Relaxed structures from a DFT study of interstitial As in HfZrO4 (P21)

They can include metastable forms and reference structures, such as a clean host or a free molecule. Learned potentials proposed many of the starting structures, and made any amorphous part.

A periodic cell (AsHf32O128Zr32, charge +3), relaxed in r2SCAN:
193
Lattice="10.1016 -10.1551 -0.0009 -10.1016 -10.1551 0.0009 -10.097 0 -10.5312" pbc="T T T"
Hf -19.058 -10.18 -10.488
Hf -13.981 -15.247 -10.38
Hf -8.946 -15.186 -10.389
Hf -13.931 -10.179 -10.395
Hf -3.889 -10.147 -10.375
Hf -13.98 -5.075 -10.354
Hf -8.923 -5.095 -10.389
Hf -8.919 -10.158 -10.337
O -7.88 -16.956 -9.846
O -12.916 -11.955 -9.807
O -7.895 -11.968 -9.806
O -2.862 -11.94 -9.811
O -12.935 -6.873 -9.816
O -7.905 -6.882 -9.838
O -2.857 -6.902 -9.84
O -7.886 -1.737 -9.837
O -15.274 -8.897 -9.358
O -10.28 -3.825 -9.352
O -10.151 -19.025 -9.348
O -5.261 -13.964 -9.32
O -10.299 -13.939 -9.307
O -10.306 -8.88 -9.317
O -5.243 -8.873 -9.324
O -5.236 -3.813 -9.335
O -10.33 -16.445 -9.169
O -15.246 -11.468 -9.158
O -0.259 -11.471 -9.179
O -5.231 -16.513 -9.117
O -10.264 -11.413 -9.087
O -5.239 -11.413 -9.135
O -10.274 -6.344 -9.135
O -5.241 -6.337 -9.135
O -7.667 -19.364 -8.61
O -12.996 -14.563 -8.612
O -7.975 -14.575 -8.588
O -2.894 -14.524 -8.608
O -13.035 -9.491 -8.556
O -7.94 -9.444 -8.595
O -2.911 -9.428 -8.619
O -7.926 -4.369 -8.648
Zr -8.907 -17.521 -8.143
Zr -13.891 -12.753 -8.06
Zr -3.908 -12.697 -8.073
Zr -13.922 -7.579 -8.074
Zr -8.91 -7.61 -8.054
Zr -3.887 -7.574 -8.066
Zr -8.92 -2.62 -8.13
Zr -8.912 -12.681 -8.039
Zr -1.353 -10.254 -7.772
Zr -15.952 -10.194 -7.791
Zr -11.293 -15.201 -7.704
Zr -6.232 -15.21 -7.726
Zr -11.27 -10.148 -7.719
Zr -6.229 -10.138 -7.724
Zr -11.279 -5.074 -7.744
Zr -6.219 -5.058 -7.728
As 1.519 -10.197 -7.441
O -7.1 -1.906 -7.258
O -12.22 -12.018 -7.182
O -7.189 -11.992 -7.182
O -2.181 -12.018 -7.172
O -12.239 -6.909 -7.185
O -7.2 -6.892 -7.19
O -2.146 -6.915 -7.184
O -7.204 -17.042 -7.135
O 0.342 -8.942 -6.804
O -4.866 -13.952 -6.657
O -9.916 -8.878 -6.657
O -4.847 -8.874 -6.664
O -9.928 -3.788 -6.683
O -9.909 -13.971 -6.644
O -14.996 -8.838 -6.609
O -4.859 -3.799 -6.648
O -9.909 -16.522 -6.481
O -4.829 -16.469 -6.467
O -14.872 -11.41 -6.475
O -4.84 -11.411 -6.461
O -9.9 -6.333 -6.467
O -4.848 -6.33 -6.47
O -9.894 -11.42 -6.447
O 0.09 -11.397 -6.246
O 2.663 -9.75 -6.114
O -7.24 -14.495 -5.953
O -2.196 -14.508 -5.968
O -7.241 -9.408 -5.962
O -2.157 -9.403 -5.985
O -7.259 -4.318 -5.968
O -2.211 -4.33 -5.966
O -12.303 -9.409 -5.949
Hf -6.163 -17.657 -5.392
Hf -1.211 -12.764 -5.369
Hf -11.259 -12.687 -5.417
Hf -6.22 -12.681 -5.429
Hf -11.263 -7.61 -5.425
Hf -6.221 -7.614 -5.438
Hf -1.226 -7.599 -5.417
Hf -6.22 -2.542 -5.438
Hf -8.923 -15.234 -5.095
Hf -3.87 -15.204 -5.088
Hf -8.921 -10.149 -5.09
Hf -3.878 -10.14 -5.087
Hf -8.922 -5.088 -5.095
Hf -3.892 -5.06 -5.091
Hf -13.945 -10.142 -5.046
Hf 1.095 -10.292 -4.719
O -2.856 -17.023 -4.556
O -7.893 -11.951 -4.558
O -7.897 -6.882 -4.567
O -2.839 -6.864 -4.562
O 2.2 -6.909 -4.568
O 2.207 -12.028 -4.48
O -2.831 -11.925 -4.538
O -2.835 -1.779 -4.545
O -5.244 -13.945 -4.053
O -10.302 -8.889 -4.066
O -5.241 -8.874 -4.066
O 4.81 -8.87 -4.076
O -5.262 -3.8 -4.06
O -0.196 -3.815 -4.067
O -0.18 -13.984 -4.049
O -0.24 -8.896 -4.032
O -5.247 -16.478 -3.886
O -0.186 -16.512 -3.866
O -10.278 -11.429 -3.859
O -5.221 -11.405 -3.864
O 4.869 -11.414 -3.871
O -5.217 -6.34 -3.861
O -0.183 -6.349 -3.876
O -0.162 -11.484 -3.667
O -7.952 -14.543 -3.351
O -2.88 -14.501 -3.35
O -2.919 -19.588 -3.315
O 2.152 -14.591 -3.318
O -7.942 -9.444 -3.337
O -2.895 -9.439 -3.336
O 2.202 -9.412 -3.31
O -2.904 -4.366 -3.346
Zr -3.869 -17.742 -2.795
Zr -8.916 -12.701 -2.81
Zr -3.877 -12.674 -2.783
Zr -8.91 -7.603 -2.804
Zr -3.871 -7.608 -2.782
Zr 1.174 -7.575 -2.776
Zr -3.875 -2.538 -2.797
Zr 1.235 -12.787 -2.685
Zr -1.199 -15.252 -2.465
Zr -6.243 -15.207 -2.459
Zr -11.297 -10.157 -2.488
Zr -6.236 -10.144 -2.477
Zr -6.218 -5.084 -2.458
Zr -1.196 -5.068 -2.476
Zr -1.226 -10.144 -2.39
Zr 3.914 -10.144 -2.429
O -2.16 -17.08 -1.914
O -7.219 -11.976 -1.917
O -2.199 -11.952 -1.868
O 2.904 -11.954 -1.895
O -7.191 -6.917 -1.912
O -2.154 -6.916 -1.918
O 2.885 -6.89 -1.917
O -2.172 -1.834 -1.918
O -4.875 -13.957 -1.401
O 0.146 -13.992 -1.38
O -9.931 -8.902 -1.437
O -4.871 -8.887 -1.406
O 0.197 -8.886 -1.389
O 5.253 -8.876 -1.394
O -4.873 -3.807 -1.387
O 0.168 -3.81 -1.414
O -4.862 -16.496 -1.219
O 0.203 -16.517 -1.201
O -9.918 -11.432 -1.229
O -4.87 -11.422 -1.197
O 5.256 -11.416 -1.204
O -4.852 -6.347 -1.188
O 0.198 -6.343 -1.217
O 0.192 -11.443 -1.126
O -2.214 -14.499 -0.702
O 2.812 -14.433 -0.727
O -7.268 -9.395 -0.691
O -2.187 -9.389 -0.664
O 2.866 -9.419 -0.687
O 7.924 -9.439 -0.676
O -2.212 -4.348 -0.701
O 2.839 -4.315 -0.716
Hf -1.174 -17.791 -0.172
Hf -6.227 -12.705 -0.179
Hf 3.877 -12.679 -0.158
Hf -6.212 -7.616 -0.174
Hf -1.148 -7.596 -0.157
Hf 3.868 -7.617 -0.162
Hf -1.207 -2.55 -0.183
Hf -1.171 -12.696 -0.142

A periodic cell (AsHf32O128Zr32, charge +5), relaxed in r2SCAN:
193
Lattice="10.1016 -10.1551 -0.0009 -10.1016 -10.1551 0.0009 -10.097 0 -10.5312" pbc="T T T"
Hf -13.942 -10.194 -10.468
Hf -13.974 -15.217 -10.368
Hf -8.928 -15.139 -10.411
Hf -19.051 -10.152 -10.432
Hf -8.899 -10.147 -10.37
Hf -3.862 -10.149 -10.38
Hf -13.924 -5.089 -10.362
Hf -8.896 -5.11 -10.361
O -7.523 -17.175 -9.801
O -12.908 -11.911 -9.832
O -7.88 -11.95 -9.818
O -2.805 -11.923 -9.814
O -12.945 -6.873 -9.783
O -7.89 -6.88 -9.834
O -2.797 -6.824 -9.826
O -15.414 -8.704 -9.683
O -7.693 -1.494 -9.566
O -10.31 -8.889 -9.352
O -5.213 -8.871 -9.371
O -10.206 -19.024 -9.336
O -5.223 -14.007 -9.302
O -10.268 -13.939 -9.339
O -10.271 -3.794 -9.327
O -5.222 -3.757 -9.303
O -10.205 -16.459 -9.182
O -0.131 -11.408 -9.166
O -15.227 -11.354 -9.112
O -10.267 -11.423 -9.115
O -5.207 -11.434 -9.132
O -10.275 -6.34 -9.121
O -5.206 -6.314 -9.136
O -5.223 -16.572 -8.832
O -13.013 -9.461 -8.7
O -7.683 -19.26 -8.584
As -6.398 -17.93 -8.566
O -12.961 -14.46 -8.623
O -7.911 -14.536 -8.632
O -2.866 -14.511 -8.625
O -7.944 -9.444 -8.625
O -2.861 -9.43 -8.64
O -7.921 -4.333 -8.623
Zr -13.918 -12.668 -8.057
Zr -8.877 -12.685 -8.066
Zr -3.827 -12.669 -8.074
Zr -8.893 -7.608 -8.059
Zr -3.855 -7.591 -8.083
Zr -8.993 -2.586 -8.066
Zr -9.195 -17.734 -7.989
Zr -13.669 -7.69 -7.999
Zr -11.258 -10.162 -7.777
Zr -6.22 -10.14 -7.76
Zr -11.298 -15.199 -7.742
Zr -16.543 -10.578 -7.739
Zr -1.224 -10.194 -7.743
Zr -11.243 -5.019 -7.72
Zr -6.205 -5.039 -7.723
Zr -6.192 -15.042 -7.644
O -7.278 -17.04 -7.274
O -15.502 -8.611 -7.275
O -7.174 -12.005 -7.168
O -2.11 -12.004 -7.189
O -7.18 -6.882 -7.227
O -2.084 -6.921 -7.228
O -12.295 -11.887 -7.106
O -12.208 -6.766 -7.131
O -7.256 -2.072 -7.059
O -9.907 -13.966 -6.681
O -10.01 -8.89 -6.683
O -4.861 -8.869 -6.735
O 0.156 -8.91 -6.69
O -4.807 -13.913 -6.629
O -9.876 -3.81 -6.639
O -4.824 -3.738 -6.631
O -9.901 -16.496 -6.454
O -9.885 -11.426 -6.475
O -4.83 -11.402 -6.482
O 0.239 -11.429 -6.473
O -9.872 -6.339 -6.471
O -4.81 -6.317 -6.491
O -15.033 -11.301 -6.434
O -4.94 -16.487 -6.326
O -12.596 -9.166 -6.167
O -2.178 -14.474 -5.952
O -7.256 -14.444 -5.958
O 2.83 -9.505 -5.986
O -7.282 -9.377 -6.039
O -2.189 -9.411 -6.007
O -2.18 -4.32 -5.991
O -7.167 -4.409 -5.907
Hf -6.217 -7.603 -5.474
Hf -6.234 -17.821 -5.362
Hf -11.209 -12.717 -5.44
Hf -6.167 -12.665 -5.412
Hf -1.149 -12.701 -5.397
Hf -11.262 -7.563 -5.43
Hf -1.179 -7.636 -5.421
Hf -6.195 -2.583 -5.32
Hf -8.918 -15.224 -5.079
Hf -3.855 -15.245 -5.073
Hf -3.848 -10.154 -5.137
Hf 1.19 -10.175 -5.068
Hf -8.912 -10.135 -5.128
Hf -8.886 -5.082 -5.096
Hf -3.86 -5.064 -5.111
Hf -13.84 -10.293 -5.021
O -2.797 -11.941 -4.552
O -7.924 -6.89 -4.612
O -2.828 -6.853 -4.61
O 2.214 -6.856 -4.617
O -2.825 -16.997 -4.539
O 2.26 -11.913 -4.495
O -7.756 -11.811 -4.458
O -2.764 -1.833 -4.508
O -5.122 -19.087 -4.247
O -5.243 -8.925 -4.191
O -5.243 -13.992 -4.052
O -10.337 -8.897 -4.116
O -0.153 -8.88 -4.078
O -0.171 -3.81 -4.07
O -0.166 -13.957 -4.035
O -5.193 -3.82 -4.019
O -0.203 -16.484 -3.887
O -5.138 -11.478 -3.886
O -10.228 -11.436 -3.868
O -5.224 -6.357 -3.884
O -0.164 -6.345 -3.865
O -5.239 -16.555 -3.791
O 4.949 -11.471 -3.805
O -0.144 -11.423 -3.848
O -2.824 -19.612 -3.361
O -7.929 -14.519 -3.354
O 2.207 -14.463 -3.369
O -7.954 -9.369 -3.417
O -2.818 -9.396 -3.43
O 2.241 -9.372 -3.372
O -2.872 -14.521 -3.325
O -2.864 -4.39 -3.343
Zr -9.004 -7.605 -2.885
Zr -3.795 -7.621 -2.895
Zr -3.839 -17.774 -2.808
Zr -8.92 -12.729 -2.794
Zr -3.812 -12.719 -2.785
Zr 1.205 -12.681 -2.783
Zr 1.202 -7.602 -2.793
Zr -6.326 -10.319 -2.671
Zr -3.813 -2.574 -2.719
Zr -6.209 -15.225 -2.454
Zr -1.172 -15.208 -2.456
Zr -11.256 -10.168 -2.476
Zr 3.872 -10.192 -2.472
Zr -1.16 -10.139 -2.49
Zr -1.165 -5.083 -2.472
Zr -6.198 -5.008 -2.503
O -7.335 -6.759 -2.066
O -2.128 -17.053 -1.927
O -7.242 -12.04 -1.856
O 2.917 -11.978 -1.886
O -2.161 -11.936 -1.902
O -2.162 -6.885 -1.915
O 2.879 -6.864 -1.909
O -2.108 -1.825 -1.901
O -4.91 -8.99 -1.675
O 5.225 -8.902 -1.477
O -4.862 -13.967 -1.374
O 0.212 -13.959 -1.38
O -9.929 -8.888 -1.435
O 0.187 -8.873 -1.417
O -4.842 -3.821 -1.363
O 0.17 -3.808 -1.398
O -4.828 -16.51 -1.189
O 0.239 -16.502 -1.184
O -4.879 -11.457 -1.205
O -9.852 -11.43 -1.18
O 0.207 -11.415 -1.195
O 5.281 -11.444 -1.174
O -4.832 -6.37 -1.238
O 0.199 -6.342 -1.202
O -7.331 -9.476 -0.894
O -2.234 -9.36 -0.761
Hf -6.255 -7.759 -0.779
O -2.193 -14.457 -0.711
O 2.868 -14.478 -0.717
O 2.86 -9.41 -0.719
O 7.911 -9.395 -0.718
O -2.219 -4.317 -0.698
O 2.841 -4.288 -0.681
Hf -1.191 -17.761 -0.211
Hf -6.2 -12.695 -0.156
Hf -1.156 -12.676 -0.172
Hf -1.144 -7.608 -0.19
Hf 3.884 -7.614 -0.185
Hf -1.167 -2.54 -0.166
Hf 3.897 -12.694 -0.149

A periodic cell (AsHf16O64Zr16, charge +5), relaxed in r2SCAN:
97
Lattice="-0.0046 0 10.5321 10.0993 0 5.2652 -0.0023 10.1551 5.266" pbc="T T T"
O 2.299 0.521 1.666
O 0.301 3.956 2.247
Zr 1.436 2.132 2.495
O 2.762 3.454 3.441
O -0.002 6.394 3.585
Hf 1.359 4.954 3.716
O 5.102 1.285 3.84
O 0.033 1.338 3.853
O 2.612 1.013 4.225
O 2.882 5.828 4.572
O 0.117 3.967 4.995
Hf 3.874 2.548 5.137
Hf 1.144 0.054 5.32
O 2.153 8.284 5.909
O 2.249 3.366 6.199
O 7.508 3.631 6.32
O 4.913 1.257 6.422
As 1.013 4.673 6.442
O 10.029 1.254 6.454
O 4.77 6.331 6.486
O 4.952 3.763 6.748
O 7.445 1.013 6.817
O 2.351 0.688 6.923
O 7.138 5.992 7.114
O 2.147 5.711 7.278
O 0.15 3.77 7.594
Zr 1.143 7.622 7.713
Zr 6.187 7.668 7.722
Zr 6.273 2.507 7.804
Zr 8.908 0.002 7.963
Zr 1.449 2.116 8.031
Zr 8.601 5.001 7.951
Zr 3.907 10.076 8.021
Zr 3.954 5.058 8.148
O 2.879 8.299 8.573
O 7.886 8.404 8.627
O 7.915 3.295 8.829
O 2.87 3.358 8.755
O 0.101 6.356 9.047
O 5.134 1.248 9.082
O 5.233 6.356 9.142
O -0.002 1.214 9.16
O 0.216 8.941 9.208
O 5.201 8.891 9.29
O 5.288 3.796 9.41
O 7.689 0.794 9.53
O 2.604 0.911 9.541
O 7.837 5.882 9.732
O 2.827 5.813 9.877
Hf 3.846 7.567 10.336
Hf 8.912 7.558 10.273
Hf 3.902 2.532 10.381
Hf 8.683 2.283 10.523
Hf 6.184 10.115 10.635
Hf 6.301 5.096 10.738
Hf 1.206 4.979 10.82
O 2.201 8.424 11.155
O 7.301 8.45 11.223
O 2.275 3.205 11.343
O 7.445 3.52 11.483
O 4.902 1.217 11.71
O 10.04 6.145 11.652
O 4.898 6.333 11.729
O 10.059 1.334 11.75
O 9.872 8.805 11.832
O 4.894 8.858 11.883
O 4.955 3.754 11.991
O 7.465 1.026 12.065
O 7.29 5.919 12.442
O 2.235 5.834 12.568
Zr 1.132 7.752 12.846
Zr 6.262 2.479 13.034
Zr 6.294 7.65 12.979
Zr 4.123 5.12 13.289
Zr 3.921 10.064 13.262
Zr 8.73 5.038 13.616
O 2.836 8.365 13.854
O 7.917 8.441 13.878
O 7.708 3.336 14.159
O 5.278 6.368 14.405
O 0.168 8.856 14.462
O 5.215 8.871 14.55
O 5.163 3.814 14.683
O 7.633 0.81 14.762
O 7.775 5.987 15.143
O 9.895 3.842 15.324
Hf 3.827 7.594 15.605
Hf 8.948 7.647 15.591
Hf 8.664 2.325 15.766
Hf 1.128 10.042 15.865
Hf 6.18 10.1 15.89
Hf 6.159 5.123 16.019
O 7.301 8.514 16.55
O 9.969 6.365 16.878
O 4.849 8.867 17.133
O 9.891 8.961 17.06
Zr 8.848 10.134 18.502

A periodic cell (AsHf32O128Zr32, charge +5), relaxed in r2SCAN:
193
Lattice="10.1016 -10.1551 -0.0009 -10.1016 -10.1551 0.0009 -10.097 0 -10.5312" pbc="T T T"
Hf -19.029 -10.194 -10.465
Hf -13.965 -15.171 -10.354
Hf -13.985 -10.169 -10.375
Hf -8.874 -15.291 -10.323
Hf -3.904 -10.167 -10.349
Hf -8.975 -10.119 -10.35
Hf -13.974 -5.082 -10.336
Hf -8.916 -5.059 -10.285
O -7.955 -1.871 -9.897
O -7.852 -17.121 -9.765
O -12.951 -11.925 -9.83
O -7.879 -11.867 -9.843
O -2.821 -11.901 -9.797
O -12.937 -6.823 -9.737
O -7.827 -6.811 -9.739
O -12.63 -16.767 -9.587
O -10.192 -18.954 -9.351
O -10.203 -13.963 -9.444
O -5.201 -13.928 -9.322
O -15.357 -8.886 -9.313
O -10.301 -8.864 -9.271
O -5.241 -8.873 -9.315
O -10.311 -3.779 -9.299
O -5.266 -3.805 -9.328
O -10.33 -11.371 -9.165
O -0.192 -11.368 -9.179
O -5.193 -16.509 -9.084
O -15.353 -11.427 -9.135
O -5.221 -11.41 -9.121
O -5.112 -6.346 -9.104
O -10.235 -6.329 -8.946
O -13.017 -14.367 -8.668
O -17.978 -9.693 -8.72
O -2.823 -9.328 -8.694
O -13.007 -9.438 -8.608
O -7.934 -9.438 -8.645
O -7.925 -4.321 -8.559
O -2.923 -14.526 -8.542
O -7.81 -14.443 -8.543
O -9.792 -16.315 -8.393
Zr -8.947 -12.51 -8.156
Zr -13.987 -12.632 -8.06
Zr -3.803 -12.635 -8.055
Zr -8.913 -2.5 -8.066
Zr -8.668 -18.169 -8.03
Zr -13.909 -7.633 -8.022
Zr -8.896 -7.593 -7.989
Zr -3.866 -7.62 -8.002
Zr -11.573 -15.328 -7.779
Zr -5.904 -15.144 -7.758
Zr -1.183 -10.13 -7.774
Zr -16.245 -10.196 -7.717
Zr -11.3 -10.105 -7.693
Zr -6.249 -10.14 -7.725
Zr -6.231 -5.063 -7.721
Zr -11.273 -5.044 -7.677
O -7.23 -11.954 -7.172
O -2.124 -11.949 -7.179
O -7.205 -1.799 -7.163
O -7.294 -16.848 -7.118
O -12.285 -11.923 -7.149
O -12.259 -6.891 -7.12
O -7.172 -6.895 -7.146
O -2.139 -6.94 -7.022
Hf -8.67 -15.322 -6.929
O -10.067 -13.893 -6.921
O -4.864 -8.879 -6.659
O 0.069 -8.774 -6.663
O -4.878 -3.786 -6.675
O -4.778 -13.904 -6.599
O -9.911 -8.877 -6.635
O -15.019 -8.845 -6.621
O -9.898 -3.761 -6.643
O -14.967 -11.396 -6.454
O -9.906 -11.418 -6.495
O -4.862 -11.404 -6.472
O 0.212 -11.352 -6.503
O -4.851 -16.471 -6.434
O -9.907 -6.329 -6.359
O -4.816 -6.34 -6.419
O 2.662 -9.138 -6.198
O -7.209 -14.45 -5.959
O -2.267 -9.467 -6.031
O -12.328 -9.363 -5.972
O -7.253 -9.4 -5.966
O -2.254 -4.306 -6.025
O -2.178 -14.457 -5.914
O -7.235 -4.344 -5.94
O 0.129 -6.128 -5.699
Hf -11.297 -12.729 -5.495
Hf -6.179 -17.729 -5.4
Hf -6.223 -12.662 -5.417
Hf -1.141 -12.671 -5.416
Hf -11.255 -7.603 -5.383
Hf -6.226 -7.601 -5.406
Hf -6.239 -2.566 -5.425
Hf -1.361 -7.849 -5.252
Hf -13.954 -10.159 -5.09
Hf -8.915 -10.172 -5.107
Hf -3.927 -10.182 -5.087
Hf 1.181 -10.154 -5.117
Hf -3.895 -5.045 -5.06
Hf -3.821 -15.205 -5.03
Hf -8.911 -5.07 -5.049
O 2.215 -11.908 -4.575
O -2.818 -1.783 -4.564
O -2.827 -17.001 -4.506
O -7.893 -11.965 -4.542
O -2.834 -11.913 -4.534
O -7.884 -6.879 -4.519
O 2.202 -6.81 -4.394
O -2.783 -6.731 -4.435
As 1.001 -5.48 -4.207
O -0.193 -13.963 -4.05
O -10.308 -8.946 -4.074
O 4.844 -8.879 -4.088
O -0.103 -4.023 -4.105
O -5.27 -13.959 -4.024
O -5.226 -8.886 -4.042
O -0.073 -8.885 -4.014
O -5.232 -3.796 -4.044
O -10.305 -11.541 -3.896
O -5.221 -11.42 -3.866
O -0.176 -11.406 -3.884
O 4.899 -11.422 -3.86
O -5.228 -16.511 -3.836
O -5.229 -6.335 -3.824
O -0.145 -16.532 -3.741
O 2.303 -9.473 -3.465
O -2.729 -9.234 -3.506
O -7.946 -9.46 -3.361
O -2.917 -19.603 -3.344
O -7.981 -14.637 -3.296
O -2.889 -14.507 -3.307
O 2.194 -14.475 -3.332
O -2.848 -4.301 -3.336
O -0.007 -6.459 -3.246
Zr -3.868 -17.783 -2.791
Zr -8.928 -12.688 -2.788
Zr -3.864 -12.685 -2.784
Zr 1.172 -12.684 -2.789
Zr -8.888 -7.662 -2.767
Zr -3.892 -7.58 -2.757
Zr -3.851 -2.533 -2.789
Zr -11.302 -10.202 -2.533
Zr -6.236 -10.161 -2.476
Zr -1.222 -10.17 -2.459
Zr 3.945 -10.203 -2.47
Zr 1.415 -7.942 -2.48
Zr -6.135 -15.227 -2.396
Zr -1.177 -15.235 -2.418
Zr -6.242 -5.055 -2.442
Zr -1.31 -5.08 -2.256
O -2.216 -17.065 -1.86
O -7.22 -12.008 -1.949
O 2.898 -11.956 -1.901
O -2.178 -11.939 -1.919
O -7.264 -6.846 -1.862
O -2.159 -1.839 -1.9
O -2.248 -6.845 -1.779
O 2.931 -6.814 -1.838
O -4.84 -13.955 -1.364
O 0.201 -13.997 -1.447
O -9.971 -8.925 -1.443
O -4.879 -8.893 -1.419
O 5.191 -8.89 -1.374
O -4.877 -3.802 -1.387
O 0.159 -3.811 -1.395
O -9.9 -11.439 -1.265
O 0.079 -8.929 -1.326
O -4.813 -16.495 -1.156
O -4.883 -11.423 -1.206
O 0.205 -11.433 -1.21
O 5.247 -11.422 -1.187
O -4.879 -6.341 -1.158
O 0.097 -16.534 -0.957
O 2.653 -9.2 -0.873
O 0.107 -6.348 -0.885
O -7.279 -9.392 -0.76
O 7.853 -9.443 -0.755
O -2.217 -14.434 -0.718
O -2.268 -9.392 -0.737
O 2.846 -4.332 -0.723
O 2.843 -14.471 -0.639
O -2.238 -4.266 -0.611
Hf -1.278 -17.899 -0.209
Hf -6.252 -12.709 -0.165
Hf -1.172 -12.706 -0.177
Hf 3.876 -12.686 -0.171
Hf -6.216 -7.639 -0.174
Hf -1.215 -7.621 -0.055
Hf 3.894 -7.569 -0.112
Hf -1.149 -2.504 -0.143

A periodic cell (AsHf16O64Zr16, charge +1), relaxed in r2SCAN:
97
Lattice="-0.0046 0 10.5321 10.0993 0 5.2652 -0.0023 10.1551 5.266" pbc="T T T"
O 2.149 0.719 1.921
Zr 1.095 2.579 2.441
Zr 3.84 0.005 2.794
O 2.846 3.32 3.33
O 0.139 1.27 3.832
O 5.189 1.288 3.856
O 0.263 6.369 3.954
O 0.128 3.785 4.123
O 7.851 0.699 4.549
O 2.825 0.762 4.54
O 2.901 5.807 4.71
Hf 3.838 2.55 5.064
Hf 1.162 0.001 5.39
Hf 6.187 0.024 5.444
Hf 1.164 5.048 5.444
O 7.099 3.181 5.897
O 2.154 3.225 5.958
O 2.218 8.353 6.016
O 9.894 1.211 6.431
O 4.799 1.287 6.468
O 4.895 6.396 6.484
O 4.827 3.822 6.644
O 2.127 0.669 7.174
O 7.185 0.706 7.196
O 7.173 5.717 7.213
O 2.131 5.672 7.456
Zr 1.096 2.419 7.628
Zr 6.213 2.542 7.708
Zr 1.174 7.672 7.736
Zr 6.279 7.667 7.73
Zr 4.12 5.175 8.006
Zr 3.87 0.039 8.077
Zr 8.885 5.061 8.182
O 2.788 3.378 8.615
O 2.905 8.301 8.639
O 7.984 8.279 8.626
O 7.845 3.237 8.673
O 0.139 1.208 9.102
O 5.214 1.3 9.136
O 0.182 6.315 9.099
O 0.046 3.647 9.173
O 5.411 6.408 9.152
O 5.214 3.842 9.299
O 0.213 8.861 9.319
O 5.252 8.921 9.336
Hf 1.594 4.83 9.5
O 7.881 0.708 9.824
O 2.826 0.807 9.8
O 3.201 5.837 9.91
O 7.945 5.792 9.913
Hf 3.882 2.541 10.373
Hf 8.853 2.524 10.364
Hf 8.951 7.607 10.412
Hf 3.905 7.685 10.43
Hf 1.183 0.026 10.706
Hf 6.214 0.01 10.699
Hf 6.2 5.103 10.71
O 2.132 3.199 11.115
O 2.21 8.437 11.248
O 7.193 3.283 11.251
O 7.259 8.378 11.251
O 4.822 1.281 11.722
O 9.864 1.252 11.7
O 9.951 6.335 11.768
O 4.927 6.405 11.777
O 4.815 3.846 11.927
O 9.861 3.788 11.908
As 1.074 5.092 11.947
O 9.915 8.875 11.937
O 4.871 8.92 11.958
O 7.17 0.705 12.454
O 7.186 5.799 12.467
O 2.401 6.198 12.598
Zr 6.17 2.547 12.994
Zr 6.245 7.664 13.003
Zr 1.163 7.823 13.093
Zr 8.827 5.05 13.288
Zr 8.896 10.152 13.315
Zr 3.959 5.112 13.412
O 7.824 3.27 13.881
O 7.982 8.286 13.893
O 2.88 8.44 13.979
O 5.273 6.377 14.443
O 5.216 3.83 14.591
O 0.173 8.906 14.638
O 5.266 8.911 14.588
O 7.944 5.793 15.13
Hf 8.84 2.486 15.62
Hf 8.943 7.59 15.632
Hf 3.891 7.651 15.649
Hf 6.266 5.061 15.969
O 7.28 8.352 16.496
O 9.515 3.616 17.199
O 4.875 8.904 17.193
O 9.902 8.923 17.18
O 9.826 6.438 17.255
Zr 8.857 10.141 18.597

A periodic cell (AsHf16O64Zr16, charge +5), relaxed in HSE06:
97
Lattice="-0.0046 0 10.5321 10.0993 0 5.2652 -0.0023 10.1551 5.266" pbc="T T T"
O 2.255 0.677 1.904
Zr 1.193 2.493 2.506
O 2.927 3.265 3.271
O 5.272 1.241 3.842
O 0.122 6.369 3.965
O 0.182 3.773 4.12
O 2.761 0.924 4.5
Hf 3.988 2.545 5.042
Hf 1.11 5.163 5.453
O 2.371 3.506 5.832
O 0.015 1.143 5.912
O 7.156 3.425 6.08
O 2.35 8.197 6.332
O 4.954 1.239 6.456
O 4.806 6.316 6.569
O 4.807 3.777 6.746
O 7.485 1.05 6.94
O 2.317 0.594 7.025
Zr 1.236 2.35 6.959
O 7.241 5.894 7.2
O 2.094 5.781 7.257
Zr 6.181 2.564 7.755
Zr 1.121 7.558 7.906
Zr 6.227 7.594 7.851
Zr 3.78 5.079 8.059
Zr 8.904 5.087 8.119
Zr 3.851 10.146 8.145
O 9.917 1.321 8.569
O 0.267 1.485 8.623
O 2.457 3.126 8.587
O 7.775 3.426 8.674
O 7.841 8.455 8.753
O 2.626 8.575 9.011
O 5.106 1.268 9.127
O 5.152 6.313 9.144
O 0.135 6.269 9.241
O 5.114 3.812 9.333
O 0.034 8.825 9.399
O 5.196 8.843 9.426
O 0.162 3.726 9.624
O 7.706 0.756 9.665
O 2.598 1.069 9.837
As 1.331 2.376 9.773
O 2.782 5.841 9.828
O 7.814 5.97 9.847
Hf 8.822 2.454 10.192
Hf 3.913 7.513 10.433
Hf 8.871 7.653 10.446
Hf 4.099 2.524 10.495
Hf 1.425 9.763 10.589
Hf 6.25 5.047 10.707
Hf 6.261 10.144 10.686
Hf 1.11 5.214 10.839
O 0.366 1.522 11.046
O 2.204 3.268 11.096
O 7.229 3.277 11.244
O 2.325 8.184 11.538
O 7.395 8.579 11.519
O 4.933 1.225 11.771
O 4.883 6.299 11.796
O 9.856 6.406 11.85
O 9.893 3.788 11.931
O 4.882 3.782 11.976
O 4.908 8.856 12.026
O 10.041 8.967 12.022
O 7.378 0.835 12.36
O 2.153 5.757 12.53
O 7.233 5.786 12.477
Zr 6.3 2.547 13.011
Zr 6.199 7.542 13.076
Zr 1.184 7.609 13.187
Zr 8.684 9.956 13.294
Zr 3.906 10.116 13.31
Zr 8.889 5.042 13.357
Zr 3.851 5.053 13.385
O 7.923 3.287 13.982
O 7.794 8.273 14.057
O 2.647 8.7 14.327
O 5.191 6.348 14.469
O 5.274 3.829 14.606
O 5.194 8.871 14.642
O 0.101 8.931 14.689
O 7.934 0.763 15.007
O 2.755 5.985 15.043
O 7.869 5.806 15.125
Hf 3.924 7.569 15.713
Hf 8.848 7.556 15.749
Hf 8.633 2.5 15.762
Hf 6.191 5.128 16.033
Hf 1.44 9.741 16.029
Hf 6.241 10.081 16.033
O 7.293 8.433 16.678
O 9.883 6.386 17.151
O 4.881 8.859 17.321
O 10.04 8.866 17.324
O 9.929 3.807 17.351
Zr 8.903 10.095 18.557
